Relaxed point defects in Ag2Te3O8 (P21/c)

Each is one defect in a periodic cell, named by the atoms that it adds and removes. Nearby atoms may have rearranged, and its site needn't be the most stable one. Unless it was free, the lattice is the bulk crystal's, which may come from another functional.

O in place of one Te atom (Ag16O65Te23, charge +1, atomic moments summing to 0.9 μB), relaxed in r2SCAN:
104
Lattice="6.7095 -7.4134 -0.0333 6.7095 7.4134 -0.0333 0.9295 0 15.4103" pbc="T T T"
O 8.649 -4.691 0.403
O 9.616 -1.32 0.415
O 2.882 -1.132 0.645
Te 4.714 -0.727 0.626
Te 11.826 -0.975 0.731
Ag 4.272 2.856 1.038
Ag 10.768 2.905 0.974
O 7.485 -1.295 1.139
O 7.033 6.28 1.064
O 8.567 3.963 1.328
O 8.67 -1.435 1.576
O 11.451 0.411 1.949
O 4.912 -2.275 1.972
O 4.72 0.575 2.012
O 4.791 4.995 1.99
Ag 7.873 2.231 2.3
Te 8.363 5.558 2.285
Ag 7.813 -4.59 2.364
O 5.245 -4.649 3.141
O 5.281 2.759 3.314
O 7.104 -6.593 3.394
O 7.072 0.668 3.48
O 7.025 4.702 3.522
O 7.119 -2.844 3.619
Te 5.24 -2.806 3.803
Te 12.024 0.908 3.803
Te 5.268 0.886 3.9
Te 5.149 4.623 3.915
O 10.191 1.04 4.142
O 3.396 -2.932 4.155
O 10.052 -2.91 4.22
O 3.441 0.956 4.266
O 5.261 -0.972 4.509
O 11.981 -0.938 4.466
Ag 8.353 -1.379 4.625
Ag 2.723 -1.375 5.47
Te 8.854 1.885 5.533
Te 2.118 1.965 5.604
O 5.815 -6.038 5.684
O 5.581 -3.2 5.748
O 5.765 4.187 5.733
O 5.74 1.301 5.758
O 8.665 0.128 6.207
O 1.942 0.308 6.498
Ag 6.533 6.518 6.63
Ag 6.473 -0.867 6.726
O 10.214 2.486 6.705
O 3.522 2.638 6.696
Te 5.558 -4.617 6.991
Te 5.579 2.789 7.02
O 7.627 -4.71 7.06
O 7.612 2.517 7.09
O 6.688 -2.617 8.285
O 6.698 4.749 8.263
Te 8.737 -2.757 8.352
Te 8.729 4.637 8.39
Ag 7.761 -6.459 8.72
O 4.085 -2.633 8.71
O 10.796 -2.611 8.666
Ag 7.888 0.875 8.691
O 5.656 -0.286 8.91
O 12.375 -0.28 8.864
O 8.545 -1.285 9.645
O 8.528 -4.12 9.663
O 1.805 -1.319 9.681
O 8.545 3.242 9.681
Te 5.472 -1.952 9.808
Te 12.2 -1.935 9.751
Ag 11.697 1.423 9.942
Ag 4.943 1.385 9.954
O 2.398 1.01 10.833
O 9.147 1.003 10.878
O 4.15 -0.974 11.103
O 10.896 -0.968 11.096
O 4.234 3.045 11.066
O 10.939 3.045 11.126
Te 9.151 -4.564 11.483
Te 9.076 -0.853 11.502
Te 9.131 2.859 11.517
Te 2.325 -0.824 11.556
O 7.279 -0.648 11.94
O 7.297 2.686 11.928
O 7.217 6.766 11.907
O 7.345 -4.671 11.963
O 9.009 4.698 12.135
O 9.097 -2.714 12.159
Ag 6.489 -2.237 13.097
Ag 6.463 5.112 13.051
Te 5.978 -5.578 13.287
O 2.877 -0.417 13.349
O 9.674 -0.426 13.337
Te 6.025 1.744 13.252
O 3.049 2.32 13.321
O 9.63 2.442 13.398
O 5.748 -3.911 14.129
O 5.794 3.396 14.132
Ag 3.544 -2.716 14.322
Ag 10.174 -2.995 14.396
O 7.422 1.101 14.369
O 7.366 -6.186 14.462
Te 9.478 0.956 14.627
Te 2.665 1.063 14.773
O 11.472 1.122 14.769
O 4.856 0.909 14.866

O in place of one Te atom (Ag16O65Te23, charge +3, atomic moments summing to 1 μB), loosely relaxed in r2SCAN:
104
Lattice="6.7095 -7.4134 -0.0333 6.7095 7.4134 -0.0333 0.9295 0 15.4103" pbc="T T T"
O 2.919 -1.174 0.517
O 9.65 -1.055 0.476
Te 11.797 -1.093 0.465
Te 4.94 -0.91 0.668
O 7.063 5.835 0.665
O 7.024 -0.905 0.926
Ag 3.954 2.849 0.944
O 8.463 -3.333 1.239
Ag 11.227 2.284 1.176
O 8.816 3.706 1.166
O 12.063 0.349 1.566
O 4.844 -2.402 1.853
O 4.715 4.953 1.872
Te 8.455 5.396 1.898
Te 8.424 -1.567 2.015
O 4.603 0.391 2.038
Ag 7.899 2.183 2.329
Ag 8 -4.648 2.772
O 5.611 -4.649 2.935
O 5.13 2.601 3.169
O 7.025 4.463 3.325
O 7.131 -2.462 3.504
O 7.036 0.64 3.495
Te 5.302 -2.951 3.71
Te 5.196 4.448 3.717
O 10.237 -0.002 3.854
O 11.519 0.119 3.893
Te 5.216 0.764 3.857
O 3.487 -3.237 4.048
O 10.09 -2.955 4.09
O 3.361 0.939 4.313
O 7.612 -5.767 4.438
O 12.211 -1.036 4.434
O 5.069 -1.071 4.466
Ag 2.695 -1.751 5.353
Ag 9.305 -1.549 5.537
O 5.801 -3.43 5.582
O 5.694 4.106 5.609
O 5.694 1.203 5.734
Te 8.939 1.858 5.746
Te 2.154 1.515 5.803
O 11.986 1.092 6.022
Ag 6.351 -1.035 6.571
O 2.059 -0.136 6.624
O 3.481 2.623 6.562
O 8.838 0.24 6.676
Ag 12.678 -0.783 6.76
O 10.159 2.843 6.826
O 7.603 2.618 6.912
Te 5.542 2.743 6.894
O 7.664 -5.049 7.034
Te 5.518 -4.736 6.968
O 6.66 4.895 8.172
O 6.74 -2.53 8.274
Te 8.726 -2.695 8.392
Te 8.789 4.771 8.361
O 10.798 -2.609 8.657
O 4.085 -2.492 8.697
Ag 7.711 0.999 8.782
Ag 7.651 -6.402 8.923
O 5.657 -0.194 8.922
O 12.315 -0.25 8.921
O 8.582 -1.231 9.646
O 8.509 3.364 9.63
O 8.534 -4.087 9.682
Te 12.204 -1.978 9.745
O 1.798 -1.223 9.683
Te 5.489 -1.854 9.804
Ag 11.599 1.412 10.013
Ag 4.944 1.466 10.016
O 9.124 1.078 10.836
O 2.391 1.071 10.924
O 4.155 -0.908 11.133
O 10.911 -0.924 11.097
O 10.883 3.131 11.071
O 4.202 3.102 11.156
Te 9.104 -4.479 11.531
Te 2.333 -0.781 11.533
Te 9.082 -0.77 11.5
Te 9.081 2.94 11.491
O 7.271 -4.596 11.902
O 7.276 -0.596 11.916
O 7.245 2.813 11.876
O 7.231 6.792 11.908
O 9.006 4.781 12.149
O 9.065 -2.629 12.175
Ag 6.537 5.115 13.002
Ag 6.594 -2.2 13.131
Te 5.93 1.814 13.248
Te 5.961 -5.518 13.262
O 9.664 -0.315 13.33
O 9.586 2.499 13.345
O 9.581 -4.929 13.404
O 2.924 -0.373 13.368
O 5.733 3.507 14.078
O 5.914 -3.879 14.195
Ag 3.781 -2.77 14.227
O 7.351 -6.316 14.276
O 7.344 1.186 14.337
Ag 10.133 -2.773 14.395
Te 9.39 1.053 14.634
Te 2.671 0.983 14.664
O 4.719 1.163 14.799
O 11.437 1.299 14.789

O in place of one Te atom (Ag16O65Te23, charge -1, atomic moments summing to 0.9 μB), loosely relaxed in r2SCAN:
104
Lattice="6.7095 -7.4134 -0.0333 6.7095 7.4134 -0.0333 0.9295 0 15.4103" pbc="T T T"
O 9.213 -0.998 0.256
O 7.279 6.577 0.411
O 3.01 -1.14 0.494
Te 4.967 -0.873 0.615
Ag 3.907 2.748 1.016
Ag 10.703 2.821 0.985
O 8.424 4.049 1.01
O 8.571 -3.389 1.126
O 6.888 -0.936 1.221
O 11.859 -1.004 1.624
Te 8.307 5.768 1.787
O 4.726 -2.422 1.914
Te 8.45 -1.673 1.949
O 4.666 0.424 2.009
O 11.114 -2.14 2.088
O 11.195 0.168 2.115
Ag 7.735 2.428 2.149
Ag 7.782 -5.023 2.264
O 5.229 -4.764 3.134
O 5.18 2.737 3.143
O 6.911 4.742 3.188
O 7.053 -6.754 3.325
O 7.082 -2.829 3.366
O 7.11 0.848 3.425
Te 5.252 -2.859 3.74
Te 5.293 0.863 3.819
Te 11.992 0.824 3.852
Te 5.185 4.568 3.875
O 3.462 -3.022 4.215
O 10.119 -3.087 4.347
O 3.477 0.944 4.268
O 10.169 0.975 4.296
O 5.33 -0.993 4.408
O 11.963 -1.006 4.571
Ag 2.693 -1.422 5.365
Ag 9.309 -1.443 5.405
O 5.816 -3.263 5.635
Te 2.161 1.922 5.605
Te 8.866 1.929 5.57
O 5.924 4.067 5.616
O 5.853 -6.076 5.689
O 5.787 1.279 5.715
O 8.649 0.271 6.44
O 1.985 0.255 6.467
Ag 6.519 -0.949 6.614
Ag 6.61 6.497 6.633
O 3.547 2.586 6.705
O 10.256 2.594 6.673
Te 5.628 -4.599 6.968
Te 5.639 2.753 6.987
O 7.657 -4.787 7.093
O 7.642 2.596 7.128
O 6.703 4.779 8.243
O 6.692 -2.649 8.281
Te 8.768 -2.812 8.403
Te 8.741 4.613 8.388
O 4.096 -2.605 8.7
O 10.818 -2.604 8.657
Ag 7.806 -6.462 8.778
Ag 7.789 0.901 8.762
O 5.656 -0.279 8.941
O 12.398 -0.277 8.882
O 8.583 -4.161 9.721
O 1.833 -1.305 9.674
O 8.539 -1.333 9.655
O 8.534 3.266 9.701
Te 5.488 -1.946 9.801
Te 12.222 -1.939 9.758
Ag 11.683 1.438 9.911
Ag 5.012 1.42 10.04
O 9.176 0.976 10.814
O 2.417 0.982 10.927
O 10.9 -1.023 11.064
O 10.924 3.06 11.082
O 4.151 -1.029 11.179
O 4.23 3.041 11.173
Te 2.322 -0.864 11.547
Te 9.089 -0.854 11.503
Te 9.151 -4.58 11.618
Te 9.133 2.812 11.56
O 7.301 -4.696 11.937
O 7.291 -0.648 11.928
O 7.313 2.637 11.936
O 7.223 6.711 11.93
O 9.067 -2.7 12.198
O 8.994 4.688 12.155
Ag 6.525 -2.268 13.066
Ag 6.569 5.043 13.134
Te 5.924 -5.616 13.277
O 9.759 -0.385 13.264
O 2.864 -0.462 13.403
Te 6.01 1.657 13.386
O 2.934 2.338 13.447
O 9.689 2.36 13.352
O 5.808 -3.942 14.123
O 5.877 3.362 14.213
Ag 3.61 -2.848 14.277
Ag 10.558 -2.802 14.348
O 7.337 -6.272 14.373
O 7.464 0.971 14.396
Te 9.572 0.807 14.744
Te 2.484 0.785 14.79
O 11.51 1.141 14.807
O 4.923 0.976 14.902

O in place of one Te atom (Ag16O65Te23, charge -5, atomic moments summing to 0.9 μB), loosely relaxed in r2SCAN:
104
Lattice="6.7095 -7.4134 -0.0333 6.7095 7.4134 -0.0333 0.9295 0 15.4103" pbc="T T T"
Te 8.29 0.257 0.121
O 9.286 -4.352 0.335
O 2.899 -1.21 0.541
Te 5.008 -0.879 0.644
Te 11.439 -0.818 0.705
O 6.966 6.249 0.835
Ag 4.999 2.782 0.892
O 8.298 -3.664 0.986
O 6.97 -0.778 1.051
Ag 10.671 2.841 1.091
O 9.554 -0.748 1.249
O 8.513 3.952 1.257
O 4.93 -2.355 1.931
O 4.696 0.456 2.003
O 11.791 0.518 2.009
O 4.726 5.061 2.009
Te 8.343 5.695 1.965
Ag 7.851 2.31 2.378
Ag 7.843 -4.854 2.626
O 5.332 2.736 3.224
O 5.302 -4.672 3.259
O 6.984 4.809 3.488
O 7.1 -2.756 3.616
O 7.077 0.708 3.559
O 7.146 -6.628 3.738
Te 5.277 -2.795 3.834
Te 5.151 4.632 3.842
Te 5.25 0.898 3.889
Te 12.01 0.895 3.903
O 3.439 -2.95 4.113
O 10.149 1.071 4.091
O 3.416 1.056 4.212
O 10.107 -3.026 4.275
Ag 8.622 -1.238 4.323
O 5.191 -0.939 4.514
O 11.85 -0.932 4.52
Ag 2.571 -1.386 5.314
Te 8.837 -5.399 5.617
Te 8.835 1.891 5.554
O 5.781 4.164 5.675
O 5.607 -3.187 5.763
O 5.664 1.349 5.759
O 12.318 1.336 5.802
O 8.746 0.179 6.269
O 1.96 0.32 6.463
Ag 6.613 -0.822 6.638
O 10.161 2.633 6.69
Ag 6.497 6.556 6.655
O 3.474 2.657 6.807
Te 5.625 2.877 7.046
O 7.536 -4.758 7.053
Te 5.527 -4.545 7.062
O 7.589 2.504 7.083
O 6.717 4.762 8.081
O 6.705 -2.554 8.225
Te 8.691 4.695 8.29
Te 8.794 -2.638 8.443
O 4.113 -2.456 8.543
Ag 7.742 -6.422 8.727
O 10.795 -2.543 8.75
Ag 7.829 0.965 8.815
O 12.403 -0.281 8.948
O 5.679 -0.186 8.894
O 8.483 -4.079 9.644
O 1.826 -1.217 9.553
O 8.488 3.416 9.648
Te 5.471 -1.881 9.732
O 8.517 -1.245 9.737
Te 12.173 -1.879 9.945
Ag 4.935 1.484 9.971
Ag 11.794 1.488 9.961
O 9.282 1.155 10.625
O 2.388 1.026 10.805
O 11.009 3.291 10.816
O 4.137 -0.924 11.051
O 4.111 3.093 11.084
O 11.067 -1.066 11.223
Te 9.022 -4.543 11.517
Te 2.317 -0.81 11.465
Te 9.286 2.878 11.46
Te 8.92 -0.753 11.706
O 7.203 6.747 11.8
O 7.211 -4.8 11.878
O 7.004 -0.636 11.924
O 7.433 2.642 11.916
O 9.005 4.76 12.035
O 8.898 -2.754 12.179
Ag 6.303 -2.312 13.066
Ag 6.634 5.11 13.084
Te 6.117 1.68 13.195
O 9.903 2.435 13.165
O 2.827 -0.435 13.307
O 2.954 2.334 13.316
Te 12.556 1.723 13.439
Ag 10.685 -2.74 14.051
O 9.458 -0.915 14.116
O 5.916 3.371 14.092
O 5.791 -3.99 14.279
Ag 10.165 4.476 14.312
O 7.4 -6.291 14.371
O 7.338 1.055 14.452
O 4.79 0.937 14.662
Te 2.783 0.966 14.668
O 11.621 0.982 15.039

O in place of one Te atom (Ag16O65Te23, charge -7, atomic moments summing to 0.9 μB), loosely relaxed in r2SCAN:
104
Lattice="6.7095 -7.4134 -0.0333 6.7095 7.4134 -0.0333 0.9295 0 15.4103" pbc="T T T"
Te 8.285 0.198 0.147
O 2.848 -1.318 0.407
Te 4.956 -0.987 0.493
O 2.753 2.811 0.496
Te 11.471 -0.735 0.751
O 6.963 6.312 0.846
O 8.438 -3.752 0.874
O 6.973 -0.932 0.936
Ag 5.286 2.714 0.885
Ag 10.642 2.926 1.139
O 8.389 3.954 1.274
O 9.572 -0.658 1.356
O 4.68 0.466 1.589
O 4.831 -2.321 1.967
O 4.776 5.142 1.995
Te 8.347 5.713 1.958
O 11.863 0.556 2.06
Ag 8.01 2.283 2.464
Ag 7.821 -4.8 2.562
O 5.478 2.907 3.205
O 5.252 -4.66 3.268
O 7.105 -2.792 3.499
O 7.054 5.032 3.53
O 7.364 0.671 3.677
O 7.159 -6.523 3.784
Ag 8.767 -1.18 3.787
Te 5.209 4.689 3.828
Te 5.293 -2.789 3.863
Te 5.413 0.858 3.865
Te 12.016 0.937 3.969
O 10.157 1.06 4.149
O 3.457 -2.929 4.182
O 10.141 -2.919 4.235
O 3.268 1.067 4.318
O 11.883 -0.888 4.564
O 5.352 -1.039 4.668
Ag 2.641 -1.328 5.35
Te 8.822 1.937 5.641
Te 2.141 1.964 5.56
O 5.769 -3.304 5.736
O 5.778 4.191 5.686
O 5.774 1.361 5.799
O 12.31 1.331 5.883
Ag 6.839 -0.898 6.523
O 1.903 0.328 6.502
O 8.789 0.302 6.515
O 10.165 2.748 6.7
Ag 6.479 6.575 6.685
O 3.506 2.645 6.756
Te 5.552 2.861 7.018
Te 5.566 -4.538 7.14
O 7.611 2.684 7.123
O 7.498 -4.777 7.257
O 6.705 -2.468 8.244
O 6.681 4.836 8.166
Te 8.633 4.687 8.256
Te 8.75 -2.691 8.445
O 4.083 -2.383 8.529
Ag 7.742 -6.47 8.741
O 10.781 -2.615 8.758
Ag 7.767 0.985 8.787
O 5.631 -0.11 8.89
O 12.33 -0.294 8.994
O 1.803 -1.217 9.571
O 8.5 3.402 9.624
O 8.428 -4.068 9.714
Te 5.426 -1.804 9.719
O 8.562 -1.256 9.722
Te 12.133 -1.912 9.947
Ag 4.861 1.534 9.971
Ag 11.842 1.503 10.008
O 9.27 1.135 10.593
O 10.987 3.29 10.827
O 2.322 1.031 10.861
O 4.082 -0.9 11.089
O 10.96 -1.116 11.215
O 4.046 3.091 11.16
Te 9.259 2.865 11.431
Te 2.244 -0.827 11.461
Te 8.952 -4.533 11.575
Te 8.907 -0.739 11.661
O 6.95 -0.621 11.743
O 7.403 2.63 11.843
O 7.12 6.7 11.792
O 7.14 -4.822 11.919
O 8.967 4.738 12.018
O 8.806 -2.741 12.201
Ag 6.235 -2.31 12.915
Te 6.092 1.613 13.085
O 9.831 2.405 13.146
Ag 6.579 5.05 13.088
O 2.656 -0.471 13.306
O 9.556 -5.044 13.364
Te 12.506 1.733 13.507
O 5.945 3.262 14.09
O 5.742 -3.94 14.245
Ag 10.682 -2.869 14.209
O 9.694 -0.927 14.163
O 7.304 0.879 14.285
Ag 10.051 4.371 14.313
O 7.338 -6.284 14.44
O 4.728 0.771 14.401
Te 2.795 0.901 14.672
O 11.57 1.103 15.145
